Relaxed point defects in GaAs (F-43m)

Each is one defect in a periodic cell, named by the atoms that it adds and removes. Nearby atoms may have rearranged, and its site needn't be the most stable one. Unless it was free, the lattice is the bulk crystal's, which may come from another functional.

One interstitial H atom (As4Ga4H), relaxed in r2SCAN with the lattice free:
9
Lattice="0.0218 -0.0217 -5.7419 5.7637 0 -5.7636 0 -5.7637 -5.7636" pbc="T T T"
As 4.403 -4.394 -12.863
Ga 2.94 -2.93 -11.479
As 1.556 -4.394 -10.016
As 4.403 -1.546 -10.016
Ga 0.075 -3.062 -8.58
Ga 3.071 -0.065 -8.58
As 1.379 -1.369 -7.277
Ga 0.075 -0.065 -5.584
H 0.419 -0.409 -2.473
